Relaxed structures from a DFT study of CH3C(C)(CH2)NH2 adsorbed on Mo/N-terminated β-Mo2N(001)

They can include metastable forms and reference structures, such as a clean host or a free molecule. Learned potentials proposed many of the starting structures, and made any amorphous part.

A slab (C4H7Mo72N37), relaxed in rev-vdW-DF2 with the first 72 atoms held:
120
Lattice="12.0037 0 0 -3.0009 9.0027 0 0 0 27.5" pbc="T T F"
Mo 1.511 1.5 6
Mo 7.512 1.5 6
Mo -1.49 4.501 6
Mo 4.511 4.501 6
Mo 1.51 7.502 6
Mo 7.512 7.502 6
N 0.01 0 6.094
N 6.012 0 6.094
N 3.011 3.001 6.094
N 9.013 3.001 6.094
N 0.01 6.002 6.094
N 6.012 6.002 6.094
Mo 4.511 1.5 6.189
Mo 10.513 1.5 6.189
Mo 1.511 4.501 6.189
Mo 7.512 4.501 6.189
Mo -1.49 7.502 6.189
Mo 4.511 7.502 6.189
Mo 3.011 0 7.997
Mo 9.013 0 7.997
Mo 0.01 3.001 7.997
Mo 6.012 3.001 7.997
Mo 3.011 6.002 7.997
Mo 9.013 6.002 7.997
N 1.511 1.5 8.091
N 7.512 1.5 8.091
N -1.49 4.501 8.091
N 4.511 4.501 8.091
N 1.51 7.502 8.091
N 7.512 7.502 8.091
Mo 0.01 0 8.185
Mo 6.012 0 8.185
Mo 3.011 3.001 8.185
Mo 9.013 3.001 8.185
Mo 0.01 6.002 8.185
Mo 6.012 6.002 8.185
Mo 4.511 1.5 9.993
Mo 10.513 1.5 9.993
Mo 1.511 4.501 9.993
Mo 7.512 4.501 9.993
Mo -1.49 7.502 9.993
Mo 4.511 7.502 9.993
N 3.011 0 10.088
N 9.013 0 10.088
N 0.01 3.001 10.088
N 6.012 3.001 10.088
N 3.011 6.002 10.088
N 9.013 6.002 10.088
Mo 1.511 1.5 10.182
Mo 7.512 1.5 10.182
Mo -1.49 4.501 10.182
Mo 4.511 4.501 10.182
Mo 1.51 7.502 10.182
Mo 7.512 7.502 10.182
Mo 0.01 0 11.99
Mo 6.012 0 11.99
Mo 3.011 3.001 11.99
Mo 9.013 3.001 11.99
Mo 0.01 6.002 11.99
Mo 6.012 6.002 11.99
N 4.511 1.5 12.084
N 10.513 1.5 12.084
N 1.511 4.501 12.084
N 7.512 4.501 12.084
N -1.49 7.502 12.084
N 4.511 7.502 12.084
Mo 3.011 0 12.178
Mo 9.013 0 12.178
Mo 0.01 3.001 12.178
Mo 6.012 3.001 12.178
Mo 3.011 6.002 12.178
Mo 9.013 6.002 12.178
N 6.015 5.993 14.027
N 5.99 0.015 14.067
N 2.99 3.026 14.056
N 9.016 2.98 14.053
Mo -1.482 4.49 14.15
N 0.005 6.006 14.056
Mo 7.5 7.485 14.146
N -2.995 8.997 14.055
Mo 1.493 1.512 14.16
Mo 4.5 1.534 14.24
Mo 7.479 1.511 14.151
Mo 1.458 4.462 14.243
Mo 4.513 4.537 14.171
Mo 1.511 7.514 14.156
Mo 4.517 7.476 14.2
Mo 10.556 1.527 14.255
Mo 7.513 4.475 14.262
Mo -1.487 7.5 14.265
Mo 3.022 0.019 15.986
Mo 0.014 3.009 15.988
Mo 6.015 2.985 15.997
Mo 9.017 3.022 16.045
Mo 9.023 5.997 15.98
Mo 0.063 0.009 16.05
Mo 3.007 2.986 16.053
Mo 0.004 5.989 16.054
Mo 3.065 6.081 16.065
Mo 5.941 6.067 16.134
Mo 3.113 8.896 16.068
Mo 5.987 8.953 16.114
N 1.509 1.518 16.349
N 7.506 1.552 16.306
N -1.478 4.486 16.338
N 4.5 4.461 16.313
N 1.448 7.518 16.295
N 7.585 7.49 16.264
C 4.463 7.508 16.998
C 5.957 8.753 18.334
N 5.913 6.265 18.365
C 5.061 7.517 18.418
H 8.457 0.623 18.777
H 5.42 5.471 18.787
H 6.812 6.38 18.847
H 6.947 8.628 18.801
H 3.427 6.576 19.504
H 3.423 8.354 19.543
C 4.075 7.468 19.576
H 4.601 7.457 20.545

A slab (C4H7Mo72N37), relaxed in rev-vdW-DF2 with the first 72 atoms held:
120
Lattice="12.0037 0 0 -3.0009 9.0027 0 0 0 27.5" pbc="T T F"
Mo 1.511 1.5 6
Mo 7.512 1.5 6
Mo -1.49 4.501 6
Mo 4.511 4.501 6
Mo 1.51 7.502 6
Mo 7.512 7.502 6
N 0.01 0 6.094
N 6.012 0 6.094
N 3.011 3.001 6.094
N 9.013 3.001 6.094
N 0.01 6.002 6.094
N 6.012 6.002 6.094
Mo 4.511 1.5 6.189
Mo 10.513 1.5 6.189
Mo 1.511 4.501 6.189
Mo 7.512 4.501 6.189
Mo -1.49 7.502 6.189
Mo 4.511 7.502 6.189
Mo 3.011 0 7.997
Mo 9.013 0 7.997
Mo 0.01 3.001 7.997
Mo 6.012 3.001 7.997
Mo 3.011 6.002 7.997
Mo 9.013 6.002 7.997
N 1.511 1.5 8.091
N 7.512 1.5 8.091
N -1.49 4.501 8.091
N 4.511 4.501 8.091
N 1.51 7.502 8.091
N 7.512 7.502 8.091
Mo 0.01 0 8.185
Mo 6.012 0 8.185
Mo 3.011 3.001 8.185
Mo 9.013 3.001 8.185
Mo 0.01 6.002 8.185
Mo 6.012 6.002 8.185
Mo 4.511 1.5 9.993
Mo 10.513 1.5 9.993
Mo 1.511 4.501 9.993
Mo 7.512 4.501 9.993
Mo -1.49 7.502 9.993
Mo 4.511 7.502 9.993
N 3.011 0 10.088
N 9.013 0 10.088
N 0.01 3.001 10.088
N 6.012 3.001 10.088
N 3.011 6.002 10.088
N 9.013 6.002 10.088
Mo 1.511 1.5 10.182
Mo 7.512 1.5 10.182
Mo -1.49 4.501 10.182
Mo 4.511 4.501 10.182
Mo 1.51 7.502 10.182
Mo 7.512 7.502 10.182
Mo 0.01 0 11.99
Mo 6.012 0 11.99
Mo 3.011 3.001 11.99
Mo 9.013 3.001 11.99
Mo 0.01 6.002 11.99
Mo 6.012 6.002 11.99
N 4.511 1.5 12.084
N 10.513 1.5 12.084
N 1.511 4.501 12.084
N 7.512 4.501 12.084
N -1.49 7.502 12.084
N 4.511 7.502 12.084
Mo 3.011 0 12.178
Mo 9.013 0 12.178
Mo 0.01 3.001 12.178
Mo 6.012 3.001 12.178
Mo 3.011 6.002 12.178
Mo 9.013 6.002 12.178
N 0.01 0.006 14.005
N 3.036 2.976 14.053
N 9.016 3.019 14.057
N 0.032 5.981 14.068
N 6.021 6.009 14.057
N 3.017 8.997 14.055
Mo 1.508 1.454 14.169
Mo 4.563 1.537 14.241
Mo 7.508 1.508 14.153
Mo -1.462 4.493 14.175
Mo 1.52 4.467 14.24
Mo 4.53 4.49 14.158
Mo -1.503 7.534 14.209
Mo 1.506 7.49 14.156
Mo 7.535 7.522 14.168
Mo 10.52 1.515 14.273
Mo 7.469 4.469 14.255
Mo 4.51 7.503 14.265
Mo 9 0.002 15.987
Mo 0.015 3.014 15.999
Mo 3.007 3.011 16.048
Mo 6.012 2.995 15.988
Mo 9.001 2.975 16.047
Mo 3.004 5.981 15.985
Mo 6.016 0.008 16.053
Mo 5.958 5.986 16.052
Mo -0.08 6.108 16.068
Mo 9.044 6.054 16.097
Mo -0.057 8.917 16.074
Mo -2.934 8.947 16.193
N 1.519 1.539 16.311
N 7.498 1.508 16.342
N 10.518 4.447 16.327
N 4.509 4.477 16.345
N 1.575 7.488 16.298
N 7.44 7.508 16.279
C -1.442 7.489 17.007
N 9.076 6.247 18.329
C -2.04 7.467 18.43
C -2.9 8.735 18.401
H 9.529 5.426 18.743
H 8.168 6.383 18.785
H 0.646 0.571 18.86
H 8.127 8.627 18.902
H -0.453 6.417 19.49
C -1.054 7.339 19.583
H -0.359 8.192 19.568
H -1.579 7.335 20.553
